Relaxed structures from a DFT study of the intrinsic stacking fault on (111) in a random zinc-blende ZnSe0.25S0.75 alloy

They can include metastable forms and reference structures, such as a clean host or a free molecule. Learned potentials proposed many of the starting structures, and made any amorphous part.

The alloy (54 S, 18 Se and 72 Zn atoms), relaxed in r2SCAN:
144
Lattice="11.5773 -6.6842 0 0 13.3684 0 1.9296 1.114 18.9249" pbc="T T T"
Zn 9.733 1.145 0.323
Zn 0.08 4.521 0.34
Zn 1.932 1.115 0.379
Zn 5.704 1.132 0.379
Zn 7.72 4.375 0.419
Zn 3.865 4.466 0.402
Zn 11.583 4.457 0.411
Zn 1.928 7.825 0.413
Zn 5.715 7.828 0.429
Zn 9.731 7.757 0.37
Zn 3.827 11.138 0.397
Zn 7.661 -2.275 0.457
S 1.958 1.082 2.727
S 5.742 1.108 2.71
S 3.88 4.478 2.747
S 3.836 11.132 2.743
S 7.673 -2.235 2.786
Se 11.62 -2.208 2.77
Se 9.664 1.122 2.752
S 11.596 4.443 2.758
S 7.689 4.457 2.757
S 1.962 7.824 2.765
S 5.749 7.811 2.773
Se 9.643 7.775 2.792
Zn 5.746 -1.103 3.48
Zn 3.852 2.246 3.463
Zn 7.629 2.242 3.474
Zn 5.784 5.592 3.541
Zn 1.931 12.246 3.537
Zn 11.669 -4.497 3.581
Zn 9.584 -1.161 3.611
Zn 11.656 2.253 3.594
Zn 9.65 5.462 3.564
Zn 2.02 5.634 3.598
Zn 3.855 8.935 3.568
Zn 7.633 8.937 3.578
S 11.579 -4.447 5.912
Se 5.773 -1.154 5.923
Se 7.747 2.229 5.906
S 11.615 2.221 5.937
Se 3.825 2.268 5.899
S 1.938 5.603 5.945
S 5.775 5.632 5.896
S 9.676 5.561 5.902
S 3.839 8.9 5.92
S 7.702 8.9 5.919
S 1.89 12.224 5.891
S 9.679 -1.156 5.952
Zn 7.706 4.551 6.643
Zn 9.65 7.798 6.6
Zn 7.785 -2.279 6.746
Zn 11.617 -2.241 6.718
Zn 1.857 1.058 6.676
Zn 9.736 1.059 6.718
Zn 11.571 4.433 6.714
Zn 3.868 4.556 6.748
Zn 1.939 7.803 6.738
Zn 5.773 7.832 6.716
Zn 3.762 11.092 6.735
Zn 5.773 1.121 6.776
Se 9.641 7.835 9.046
S 7.724 -2.214 9.082
S 11.592 -2.193 9.077
Se 1.943 1.099 9.109
S 5.788 1.105 9.098
S 9.695 1.073 9.065
S 11.619 4.4 9.063
S 3.85 4.488 9.092
Se 7.694 4.462 9.069
S 1.927 7.789 9.086
S 5.743 7.834 9.07
S 3.835 11.104 9.078
Zn 5.766 -1.128 9.772
Zn 7.757 2.136 9.799
Zn 9.739 5.534 9.825
Zn 11.583 -4.365 9.932
Zn 9.655 -1.127 9.868
Zn 11.585 2.202 9.874
Zn 3.927 2.279 9.893
Zn 1.929 5.581 9.872
Zn 5.717 5.643 9.885
Zn 3.827 8.904 9.876
Zn 7.637 8.951 9.872
Zn 1.933 12.171 9.923
Se 5.768 -1.134 12.21
S 9.683 -1.135 12.216
Se 7.746 2.209 12.233
S 11.621 2.214 12.222
S 3.831 2.251 12.233
S 1.929 5.571 12.219
S 5.724 5.6 12.215
Se 9.688 5.591 12.245
S 3.821 8.882 12.224
S 7.705 8.919 12.205
S 11.588 -4.413 12.267
S 1.937 12.243 12.26
Zn 7.639 6.707 12.947
Zn 9.63 -3.345 12.996
Zn 3.81 0.045 13.045
Zn 11.595 -0.003 12.98
Zn 1.934 3.374 13.019
Zn 5.737 3.382 12.969
Zn 3.821 6.685 13.033
Zn 11.663 6.751 13.05
Zn 5.756 9.935 12.984
Zn 1.938 10.029 13.034
Zn 7.78 -0.076 13.066
Zn 9.742 3.312 13.074
S 9.658 -3.314 15.336
S 11.594 0.016 15.319
S 3.831 0.003 15.39
S 7.739 -0.034 15.398
S 1.927 3.346 15.366
Se 5.78 3.319 15.4
S 9.706 3.329 15.407
S 3.809 6.677 15.383
Se 7.708 6.679 15.378
S 11.628 6.706 15.389
S 1.904 10.038 15.379
Se 5.765 10.024 15.416
Zn 11.581 -2.204 16.049
Zn 9.666 1.093 16.088
Zn 1.915 7.821 16.137
Zn 9.718 7.849 16.095
Zn 7.785 -2.222 16.219
Zn 5.787 1.012 16.184
Zn 1.947 1.143 16.18
Zn 7.8 4.401 16.221
Zn 3.793 4.484 16.202
Zn 11.591 4.488 16.174
Zn 3.771 11.18 16.201
Zn 5.701 7.746 16.254
Se 11.597 -2.211 18.486
S 1.977 1.09 18.522
S 5.759 1.086 18.528
Se 9.641 1.116 18.516
S 3.888 4.455 18.539
S 11.602 4.48 18.522
S 1.981 7.834 18.479
Se 9.631 7.787 18.526
S 3.838 11.147 18.548
S 7.68 -2.229 18.562
S 7.707 4.451 18.559
S 5.752 7.795 18.584

The alloy (54 S, 18 Se and 72 Zn atoms), relaxed in r2SCAN:
144
Lattice="11.5773 -6.6842 0 0 13.3684 0 -1.9296 1.114 18.9252" pbc="T T T"
Zn 9.73 1.144 0.327
Zn 0.074 4.518 0.341
Zn 9.732 -5.614 0.371
Zn 1.929 1.115 0.381
Zn 5.707 1.133 0.379
Zn 7.723 4.372 0.41
Zn 3.866 4.465 0.406
Zn 1.922 7.827 0.404
Zn 5.714 7.828 0.429
Zn 0.004 11.143 0.42
Zn 3.823 11.142 0.398
Zn 7.66 -2.274 0.45
S 1.955 1.081 2.73
S 5.749 1.108 2.71
S 7.699 4.45 2.747
S 3.833 11.142 2.743
S 7.676 -2.231 2.778
Se 9.66 1.122 2.758
Se 0.034 4.469 2.771
S 3.882 4.473 2.752
S 1.954 7.831 2.753
S 5.752 7.812 2.773
Se 9.652 7.769 2.793
S 0.018 11.132 2.77
Zn 5.75 -1.103 3.475
Zn 3.852 2.233 3.462
Zn 7.629 2.247 3.489
Zn 5.802 5.584 3.527
Zn 3.849 8.94 3.548
Zn 9.581 -1.159 3.62
Zn 0.095 2.183 3.597
Zn 9.643 5.459 3.577
Zn 2.011 5.64 3.573
Zn 0.074 8.939 3.598
Zn 7.646 8.942 3.562
Zn 1.928 12.252 3.558
S 7.729 -4.45 5.899
Se 5.784 -1.158 5.918
S 0.005 2.23 5.93
Se 3.828 2.238 5.897
Se 7.742 2.241 5.926
S 1.924 5.617 5.914
S 5.815 5.618 5.878
S 9.656 5.558 5.917
S 0.025 8.909 5.941
S 3.829 8.909 5.896
S 1.881 12.228 5.917
S 9.676 -1.148 5.963
Zn 3.871 4.561 6.637
Zn 5.786 7.84 6.619
Zn 9.647 7.791 6.617
Zn 1.857 1.064 6.729
Zn 9.724 1.066 6.74
Zn 0.039 4.446 6.711
Zn 7.72 4.539 6.738
Zn 1.934 7.811 6.727
Zn -0.029 11.118 6.722
Zn 3.775 11.096 6.727
Zn 7.786 -2.277 6.768
Zn 5.785 1.105 6.793
Se 9.666 -5.573 9.07
S 7.731 -2.197 9.109
S 1.921 1.093 9.062
S 5.819 1.078 9.117
S 9.656 1.097 9.089
S 7.762 4.419 9.079
S -0.002 4.47 9.069
Se 3.846 4.46 9.065
S 1.89 7.827 9.077
Se 5.78 7.842 9.058
S -0.012 11.107 9.069
S 3.837 11.151 9.069
Zn 3.87 2.138 9.808
Zn 5.878 5.541 9.84
Zn 1.901 12.246 9.789
Zn 7.734 -4.374 9.938
Zn 5.775 -1.138 9.867
Zn 9.663 -1.113 9.872
Zn 7.733 2.208 9.867
Zn 0.07 2.269 9.885
Zn 9.665 5.505 9.908
Zn 1.859 5.629 9.874
Zn -0.026 8.906 9.872
Zn 3.772 8.955 9.879
S 5.819 -1.14 12.217
S 9.653 -1.116 12.219
S -0.027 2.249 12.225
Se 3.875 2.209 12.241
S 7.764 2.214 12.218
S 1.862 5.598 12.208
S 9.659 5.564 12.25
S -0.037 8.885 12.221
S 3.844 8.922 12.21
Se 1.908 12.239 12.219
S 7.733 -4.419 12.271
Se 5.825 5.592 12.256
Zn 3.773 6.708 12.947
Zn 9.656 -3.313 13.018
Zn -0.052 0.048 13.048
Zn 7.736 -0.006 12.971
Zn 9.657 3.349 13.029
Zn 1.87 3.385 12.974
Zn -0.037 6.688 13.032
Zn 1.895 9.937 12.987
Zn 5.772 10.02 12.999
Zn 3.922 -0.076 13.072
Zn 5.881 3.308 13.069
Zn 7.807 6.746 13.052
S 5.8 -3.316 15.338
S 7.736 0.014 15.313
S 9.649 -3.34 15.365
S 3.881 -0.034 15.403
Se 1.919 3.32 15.403
S 5.848 3.328 15.404
S 9.624 3.354 15.374
S -0.048 6.678 15.383
Se 3.848 6.68 15.378
S 7.772 6.703 15.39
Se 1.906 10.025 15.42
S -0.027 13.374 15.391
Zn 7.724 -2.206 16.046
Zn 5.811 1.093 16.085
Zn 9.632 1.136 16.133
Zn 5.86 7.847 16.095
Zn 9.666 -5.541 16.182
Zn 3.926 -2.223 16.222
Zn 1.929 1.013 16.186
Zn 3.942 4.401 16.218
Zn -0.066 4.486 16.206
Zn 7.734 4.484 16.174
Zn -0.09 11.182 16.202
Zn 1.842 7.746 16.257
Se 7.735 -2.215 18.483
S -1.882 1.089 18.522
S 1.9 1.09 18.53
Se 5.782 1.117 18.514
S 0.027 4.456 18.543
S 7.746 4.477 18.522
S -1.883 7.831 18.477
Se 5.771 7.787 18.526
S -0.024 11.151 18.548
S 3.847 4.451 18.556
S 1.89 7.794 18.586
S 3.817 11.141 18.564

The alloy (54 S, 18 Se and 72 Zn atoms), relaxed in r2SCAN:
144
Lattice="11.5773 -6.6842 0 0 13.3684 0 0 -2.2281 18.9245" pbc="T T T"
Zn 9.732 1.141 0.315
Zn 0.08 4.516 0.35
Zn 9.732 -5.609 0.369
Zn 3.823 -2.231 0.396
Zn 1.927 1.117 0.38
Zn 5.703 1.134 0.382
Zn 7.721 4.376 0.414
Zn 3.867 4.466 0.401
Zn 1.929 7.822 0.409
Zn 5.717 7.827 0.435
Zn 0.003 11.143 0.416
Zn 7.662 -2.28 0.455
S 3.833 -2.236 2.74
S 1.949 1.09 2.728
S 5.74 1.112 2.713
Se 9.664 1.117 2.743
S 3.88 4.478 2.745
Se 9.65 -5.585 2.791
S 7.679 -2.245 2.784
Se 0.042 4.463 2.783
S 7.691 4.462 2.751
S 1.964 7.823 2.76
S 5.755 7.814 2.781
S 0.018 11.135 2.764
Zn 1.935 -1.109 3.538
Zn 5.751 -1.109 3.459
Zn 3.841 2.248 3.463
Zn 7.635 2.248 3.464
Zn 5.785 5.591 3.539
Zn 7.645 -4.438 3.595
Zn 9.585 -1.163 3.609
Zn 0.088 2.177 3.624
Zn 9.644 5.477 3.561
Zn 2.018 5.633 3.593
Zn 0.078 8.935 3.577
Zn 3.856 8.935 3.568
S 7.724 -4.479 5.939
Se 5.789 -1.17 5.896
S 1.895 -1.123 5.892
Se 7.762 2.244 5.895
Se 3.799 2.269 5.9
S 1.932 5.601 5.937
S 5.772 5.627 5.893
S 9.661 5.586 5.898
S 0.036 8.905 5.917
S 3.841 8.901 5.921
S 11.571 -4.468 5.963
S 9.683 -1.155 5.95
Zn 11.557 4.442 6.646
Zn 9.648 -5.581 6.711
Zn 3.768 -2.264 6.712
Zn 7.795 -2.285 6.746
Zn 5.774 1.118 6.692
Zn 9.74 1.06 6.718
Zn 0.037 4.44 6.719
Zn 3.863 4.559 6.744
Zn 7.711 4.56 6.651
Zn 1.931 7.801 6.724
Zn 5.782 7.827 6.707
Zn 1.859 1.058 6.76
S 9.648 -5.534 9.073
S 7.761 -2.268 9.084
S 3.842 -2.241 9.051
S 1.906 1.116 9.1
Se 5.768 1.104 9.107
S 9.711 1.052 9.067
S 0.007 4.442 9.076
S 3.821 4.499 9.089
Se 7.706 4.507 9.08
S 1.926 7.77 9.07
S 5.781 7.825 9.055
Se 0.012 11.135 9.088
Zn 5.806 -1.226 9.804
Zn 7.823 2.188 9.817
Zn 3.84 8.912 9.779
Zn 7.712 -4.472 9.867
Zn 11.569 -4.451 9.866
Zn 1.996 -1.083 9.906
Zn 9.665 -1.146 9.875
Zn 3.776 2.292 9.872
Zn 1.898 5.569 9.872
Zn 5.702 5.633 9.885
Zn 9.66 5.67 9.938
Zn 0.021 8.839 9.911
S 7.75 -4.481 12.215
S 11.576 -4.457 12.215
S 1.904 -1.097 12.239
Se 5.808 -1.143 12.237
S 9.692 -1.132 12.222
Se 7.76 2.247 12.241
S 3.789 2.257 12.208
S 1.888 5.543 12.221
S 5.773 5.585 12.214
Se 3.84 8.896 12.212
S 9.663 5.613 12.271
S 0.011 8.903 12.252
Zn 5.708 3.364 12.937
Zn 9.664 -3.349 12.978
Zn 0.008 0.032 13.02
Zn 3.807 0.042 12.971
Zn 1.889 3.345 13.029
Zn 9.736 3.406 13.047
Zn 3.82 6.596 12.986
Zn 0.006 6.689 13.032
Zn 7.703 6.681 13
Zn 5.852 -3.423 13.076
Zn 7.809 -0.033 13.067
Zn 1.88 10.068 13.051
S 9.665 -3.326 15.318
S 7.73 6.713 15.339
S 5.809 -3.377 15.406
S 0.001 0.005 15.365
Se 3.851 -0.021 15.401
S 7.777 -0.014 15.402
S 11.551 0.012 15.377
S 1.882 3.337 15.38
Se 5.78 3.338 15.371
S 9.7 3.363 15.386
Se 3.834 6.685 15.418
S 1.902 10.03 15.394
Zn 9.654 -5.546 16.048
Zn 7.738 -2.248 16.088
Zn 11.564 -2.207 16.136
Zn 7.789 4.507 16.094
Zn 3.858 -2.328 16.187
Zn 1.865 1.145 16.203
Zn 5.872 1.061 16.217
Zn 9.661 1.145 16.172
Zn 1.838 7.838 16.204
Zn 5.855 7.802 16.223
Zn 0.016 11.17 16.18
Zn 3.774 4.405 16.252
Se 9.669 -5.553 18.484
S 3.827 -2.254 18.532
Se 7.708 -2.229 18.517
S 1.959 1.114 18.54
S 9.673 1.136 18.52
Se 7.702 4.447 18.525
S 0.053 4.485 18.479
S 1.905 7.804 18.549
S 0.046 11.116 18.52
S 5.778 1.109 18.555
S 3.825 4.452 18.582
S 5.748 7.796 18.565

The alloy (54 S, 18 Se and 72 Zn atoms), relaxed in r2SCAN:
144
Lattice="11.5773 -6.6842 0 0 13.3684 0 -1.9296 1.114 18.9252" pbc="T T T"
Zn 9.736 1.145 0.321
Zn 0.076 4.52 0.347
Zn 9.731 -5.614 0.376
Zn 1.925 1.114 0.376
Zn 5.705 1.133 0.387
Zn 7.72 4.371 0.405
Zn 3.863 4.463 0.399
Zn 1.928 7.827 0.421
Zn 5.719 7.829 0.427
Zn 0.007 11.14 0.408
Zn 3.83 11.138 0.395
Zn 7.663 -2.274 0.455
S 1.94 1.084 2.724
S 5.741 1.114 2.72
S 3.873 4.473 2.744
S 7.689 4.452 2.743
S 3.844 11.133 2.74
S 7.678 -2.235 2.784
Se 9.67 1.125 2.751
Se 0.032 4.476 2.779
S 1.965 7.831 2.773
S 5.758 7.813 2.77
Se 9.644 7.769 2.799
S 0.023 11.131 2.755
Zn 1.941 -1.12 3.53
Zn 5.754 -1.102 3.471
Zn 3.831 2.24 3.454
Zn 7.639 2.245 3.471
Zn 5.785 5.586 3.515
Zn 9.576 -1.151 3.616
Zn 0.08 2.19 3.596
Zn 9.645 5.45 3.552
Zn 2.013 5.634 3.586
Zn 0.08 8.947 3.594
Zn 3.869 8.936 3.563
Zn 7.642 8.939 3.578
Se 5.792 -1.15 5.909
S -0.021 2.236 5.927
Se 3.799 2.248 5.885
Se 7.759 2.234 5.902
S 9.662 5.546 5.884
S 1.929 5.607 5.927
S 5.778 5.626 5.859
S 0.039 8.918 5.933
S 3.86 8.904 5.912
S 7.721 8.908 5.915
S 1.905 12.222 5.878
S 9.67 -1.136 5.954
Zn 5.787 3.431 6.642
Zn 7.74 6.675 6.601
Zn -0.007 13.368 6.609
Zn 9.633 -3.356 6.714
Zn 3.787 -0.043 6.721
Zn 1.833 3.407 6.733
Zn 9.739 3.378 6.747
Zn 0.004 6.7 6.7
Zn 3.853 6.696 6.696
Zn 5.79 9.931 6.749
Zn 1.952 10.016 6.703
Zn 7.778 -0.039 6.782
Se 0.009 0.003 9.048
S 3.812 6.707 9.044
Se 7.731 6.708 9.044
S 1.945 9.987 9.05
S 5.785 -3.337 9.094
S 9.638 -3.301 9.07
S 3.872 -0.038 9.052
S 7.738 -0.019 9.119
Se 5.786 3.323 9.062
S 9.689 3.31 9.096
S 1.884 3.374 9.077
S -0.009 6.691 9.056
Zn 3.769 2.175 9.795
Zn 1.905 5.592 9.841
Zn 5.712 5.619 9.83
Zn 3.866 8.91 9.848
Zn 1.994 12.193 9.808
Zn 7.73 -4.374 9.9
Zn 5.795 -1.111 9.863
Zn 9.669 -1.104 9.873
Zn 7.789 2.192 9.895
Zn -0.034 2.298 9.887
Zn 9.653 5.493 9.932
Zn 0.027 8.893 9.866
S 7.733 -4.416 12.245
S 5.827 -1.128 12.218
S 9.657 -1.115 12.223
S -0.047 2.245 12.229
Se 3.86 2.208 12.232
S 7.772 2.216 12.241
S 1.872 5.59 12.188
S -0.021 8.88 12.219
S 3.863 8.911 12.191
Se 1.922 12.229 12.236
Se 5.801 5.603 12.251
S 9.654 5.561 12.268
Zn 9.644 -3.312 13.024
Zn -0.05 0.043 13.048
Zn 7.744 -0.005 12.986
Zn 9.672 3.343 13.037
Zn 1.858 3.382 12.971
Zn -0.024 6.681 13.024
Zn 3.762 6.709 12.967
Zn 7.794 6.752 13.041
Zn 1.916 9.923 12.985
Zn 5.779 10.024 12.987
Zn 3.928 -0.073 13.08
Zn 5.87 3.313 13.054
S 5.802 -3.315 15.329
S 7.738 0.015 15.325
S 9.641 -3.34 15.367
S 3.884 -0.029 15.409
Se 1.912 3.32 15.4
S 5.844 3.33 15.394
S 9.63 3.353 15.381
S -0.045 6.676 15.377
Se 3.841 6.682 15.391
S 7.765 6.704 15.38
Se 1.912 10.022 15.417
S -0.026 13.372 15.393
Zn 7.72 -2.205 16.053
Zn 5.813 1.099 16.091
Zn 9.639 1.135 16.137
Zn 5.859 7.85 16.093
Zn 9.661 -5.544 16.177
Zn 3.93 -2.222 16.217
Zn 1.928 1.015 16.189
Zn 3.938 4.397 16.215
Zn -0.071 4.487 16.204
Zn 7.731 4.485 16.164
Zn -0.082 11.179 16.202
Zn 1.836 7.748 16.265
Se 7.738 -2.215 18.489
S -1.886 1.088 18.517
S 1.9 1.089 18.533
Se 5.782 1.119 18.52
S 0.024 4.455 18.54
S 7.745 4.477 18.514
S -1.874 7.831 18.481
Se 5.774 7.787 18.523
S -0.017 11.146 18.548
S 3.845 4.448 18.554
S 1.892 7.795 18.592
S 3.824 11.14 18.56

The alloy (54 S, 18 Se and 72 Zn atoms), relaxed in r2SCAN:
144
Lattice="11.5773 -6.6842 0 0 13.3684 0 0 -2.2281 18.925" pbc="T T T"
Zn 9.734 1.145 0.327
Zn 0.078 4.52 0.343
Zn 9.73 -5.613 0.372
Zn 3.829 -2.231 0.396
Zn 1.923 1.117 0.377
Zn 5.703 1.136 0.388
Zn 7.72 4.374 0.406
Zn 3.862 4.464 0.399
Zn 1.93 7.824 0.417
Zn 5.718 7.83 0.425
Zn 0.005 11.143 0.413
Zn 7.662 -2.274 0.457
S 3.842 -2.238 2.74
S 1.941 1.084 2.725
S 5.741 1.116 2.72
S 3.873 4.472 2.744
S 7.692 4.455 2.743
Se 9.648 -5.599 2.794
S 7.676 -2.236 2.787
Se 9.668 1.125 2.756
Se 0.037 4.471 2.775
S 1.966 7.825 2.769
S 5.758 7.812 2.769
S 0.023 11.131 2.76
Zn 1.942 -1.118 3.53
Zn 5.749 -1.1 3.469
Zn 3.832 2.24 3.457
Zn 7.636 2.25 3.475
Zn 5.785 5.586 3.514
Zn 7.646 -4.434 3.573
Zn 9.583 -1.156 3.608
Zn 0.081 2.187 3.603
Zn 9.646 5.455 3.557
Zn 2.013 5.631 3.589
Zn 0.083 8.942 3.59
Zn 3.866 8.932 3.562
S 7.73 -4.469 5.91
S 11.559 -4.451 5.935
S 1.903 -1.14 5.878
Se 5.776 -1.143 5.906
S 9.684 -1.141 5.944
Se 3.796 2.247 5.889
Se 7.75 2.247 5.906
S 1.929 5.604 5.93
S 5.777 5.624 5.859
S 9.662 5.556 5.89
S 0.045 8.914 5.929
S 3.852 8.898 5.911
Zn 11.575 -6.685 6.628
Zn 7.733 6.67 6.615
Zn 5.796 -3.442 6.712
Zn 9.636 -3.357 6.72
Zn 3.771 -0.036 6.747
Zn 7.787 -0.044 6.737
Zn 1.835 3.407 6.741
Zn 5.77 3.437 6.66
Zn 9.749 3.383 6.728
Zn 0.01 6.701 6.712
Zn 3.856 6.687 6.7
Zn 1.949 10.028 6.702
S 5.797 -3.348 9.047
S 3.817 6.691 9.048
S 1.943 10.013 9.049
S 9.643 -3.302 9.078
Se 0.018 0 9.071
S 3.846 -0.027 9.084
S 7.756 -0.032 9.064
Se 5.758 3.331 9.083
S 9.71 3.316 9.07
S 1.884 3.377 9.084
S 0.003 6.697 9.072
Se 7.715 6.695 9.063
Zn 5.806 -1.117 9.771
Zn 7.798 2.183 9.788
Zn 3.869 8.913 9.777
Zn 7.726 -4.375 9.893
Zn 11.551 -4.384 9.896
Zn 1.985 -1.179 9.899
Zn 9.673 -1.099 9.875
Zn 3.747 2.183 9.862
Zn 9.652 5.488 9.929
Zn 1.911 5.586 9.867
Zn 5.703 5.62 9.905
Zn 0.041 8.904 9.874
S 7.758 -4.459 12.237
S 11.57 -4.451 12.239
S 1.895 -1.12 12.237
Se 5.811 -1.121 12.215
S 9.697 -1.118 12.226
S 3.779 2.233 12.204
Se 7.753 2.246 12.223
S 1.899 5.545 12.219
S 5.773 5.58 12.232
S 0.018 8.914 12.229
Se 3.849 8.9 12.215
S 9.655 5.582 12.265
Zn 5.698 3.35 12.933
Zn 11.575 -6.666 13.004
Zn 9.669 -3.329 13.001
Zn 3.796 0.024 12.974
Zn 1.893 3.345 13.031
Zn 3.826 6.601 12.995
Zn 0.017 6.701 13.02
Zn 7.708 6.684 12.989
Zn 5.853 -3.401 13.073
Zn 7.809 -0.025 13.069
Zn 9.734 3.386 13.054
Zn 1.882 10.057 13.064
S 9.667 -3.321 15.336
S 7.734 6.713 15.332
S 11.574 -6.684 15.355
S 5.81 -3.369 15.404
Se 3.846 -0.027 15.402
S 7.775 -0.012 15.402
S 11.556 0.015 15.369
S 1.884 3.337 15.381
Se 5.777 3.333 15.367
S 9.698 3.354 15.388
Se 3.837 6.686 15.424
S 1.902 10.025 15.402
Zn 9.656 -5.547 16.05
Zn 7.737 -2.244 16.096
Zn 11.569 -2.2 16.139
Zn 7.786 4.505 16.085
Zn 3.857 -2.33 16.195
Zn 1.859 1.143 16.197
Zn 5.868 1.058 16.216
Zn 9.663 1.138 16.173
Zn 1.84 7.834 16.21
Zn 5.861 7.807 16.215
Zn 0.014 11.168 16.176
Zn 3.776 4.403 16.254
Se 9.667 -5.555 18.487
S 3.828 -2.252 18.537
Se 7.709 -2.223 18.524
S 1.955 1.113 18.535
S 9.675 1.135 18.52
Se 7.702 4.446 18.517
S 0.054 4.492 18.482
S 0.044 11.115 18.517
S 5.774 1.109 18.554
S 3.824 4.453 18.584
S 1.909 7.804 18.554
S 5.753 7.8 18.559

The alloy (54 S, 18 Se and 72 Zn atoms), relaxed in r2SCAN:
144
Lattice="11.5773 -6.6842 0 0 13.3684 0 1.9296 1.114 18.9254" pbc="T T T"
Zn 9.732 1.147 0.327
Zn 0.079 4.519 0.344
Zn 1.924 1.114 0.376
Zn 5.702 1.135 0.386
Zn 7.718 4.373 0.405
Zn 3.861 4.463 0.397
Zn 11.584 4.457 0.411
Zn 1.929 7.823 0.418
Zn 5.717 7.829 0.427
Zn 9.732 7.756 0.374
Zn 3.828 11.137 0.394
Zn 7.661 -2.275 0.458
S 1.943 1.082 2.724
S 5.739 1.114 2.719
S 3.872 4.472 2.742
S 7.691 4.457 2.742
S 3.844 11.13 2.738
S 7.676 -2.233 2.787
Se 11.616 -2.21 2.775
Se 9.669 1.129 2.757
S 11.601 4.447 2.758
S 1.968 7.824 2.77
S 5.759 7.813 2.772
Se 9.648 7.773 2.797
Zn 5.749 -1.101 3.473
Zn 3.832 2.24 3.455
Zn 7.633 2.251 3.47
Zn 5.782 5.586 3.513
Zn 1.943 12.247 3.529
Zn 11.662 -4.494 3.599
Zn 9.584 -1.153 3.607
Zn 11.665 2.259 3.591
Zn 9.647 5.457 3.554
Zn 2.015 5.632 3.594
Zn 3.866 8.933 3.565
Zn 7.645 8.939 3.576
S 11.562 -4.446 5.931
Se 5.774 -1.148 5.911
S 9.685 -1.139 5.943
Se 3.796 2.247 5.888
Se 7.742 2.243 5.899
S 11.634 2.228 5.93
S 1.933 5.603 5.937
S 5.768 5.622 5.857
S 9.663 5.556 5.887
S 3.851 8.899 5.914
S 7.723 8.907 5.913
S 1.907 12.219 5.876
Zn 7.725 6.671 6.597
Zn 11.584 6.686 6.612
Zn 9.638 -3.357 6.713
Zn 3.769 -0.034 6.742
Zn 7.785 -0.046 6.736
Zn 11.589 0.014 6.715
Zn 1.838 3.406 6.75
Zn 5.768 3.436 6.665
Zn 9.749 3.371 6.704
Zn 3.855 6.694 6.71
Zn 5.785 9.923 6.733
Zn 1.956 10.026 6.724
S 9.71 3.291 9.041
Se 7.699 6.695 9.039
S 9.646 -3.307 9.07
S 3.844 -0.019 9.077
S 7.751 -0.037 9.064
S 11.581 0.007 9.074
Se 5.76 3.33 9.09
S 1.893 3.379 9.095
S 3.815 6.707 9.06
Se 11.619 6.695 9.051
S 1.955 10.013 9.079
S 5.771 10.016 9.073
Zn 5.794 -1.11 9.767
Zn 7.799 2.177 9.796
Zn 9.66 5.481 9.821
Zn 11.554 -4.381 9.9
Zn 9.669 -1.104 9.869
Zn 3.755 2.18 9.883
Zn 11.619 2.218 9.871
Zn 1.919 5.59 9.87
Zn 5.692 5.62 9.905
Zn 3.859 8.904 9.873
Zn 7.724 8.993 9.868
Zn 1.995 12.199 9.914
S 11.58 -4.422 12.245
Se 5.777 -1.122 12.209
S 9.693 -1.127 12.221
S 3.796 2.226 12.229
Se 7.748 2.214 12.233
S 11.628 2.219 12.223
S 1.931 5.572 12.221
S 5.715 5.596 12.233
Se 9.669 5.579 12.244
S 3.832 8.884 12.224
S 7.723 8.927 12.206
S 1.944 12.246 12.256
Zn 5.715 3.365 12.948
Zn 9.64 -3.339 13
Zn 11.603 0.004 12.987
Zn 1.917 3.369 13.017
Zn 3.817 6.689 13.042
Zn 7.633 6.711 12.951
Zn 11.655 6.743 13.032
Zn 5.769 9.942 12.976
Zn 1.947 10.031 13.031
Zn 7.789 -0.07 13.069
Zn 3.809 0.035 13.064
Zn 9.744 3.308 13.085
S 9.664 -3.312 15.338
S 11.596 0.019 15.326
S 3.834 0.001 15.402
S 7.742 -0.031 15.402
S 1.923 3.345 15.362
Se 5.773 3.313 15.385
S 9.707 3.329 15.414
S 3.808 6.68 15.39
Se 7.708 6.683 15.38
S 11.627 6.703 15.375
S 1.908 10.039 15.377
Se 5.77 10.027 15.411
Zn 11.584 -2.202 16.054
Zn 9.668 1.094 16.096
Zn 1.916 7.824 16.144
Zn 9.721 7.85 16.092
Zn 7.788 -2.221 16.218
Zn 5.79 1.014 16.19
Zn 1.943 1.141 16.175
Zn 7.792 4.399 16.211
Zn 3.792 4.482 16.197
Zn 11.594 4.489 16.172
Zn 3.774 11.175 16.205
Zn 5.701 7.75 16.256
Se 11.596 -2.212 18.49
S 1.973 1.088 18.516
S 5.759 1.088 18.534
Se 9.639 1.117 18.524
S 3.885 4.453 18.535
S 11.604 4.48 18.519
S 1.981 7.833 18.486
Se 9.633 7.788 18.523
S 3.839 11.144 18.55
S 7.681 -2.228 18.56
S 7.701 4.449 18.551
S 5.752 7.795 18.585
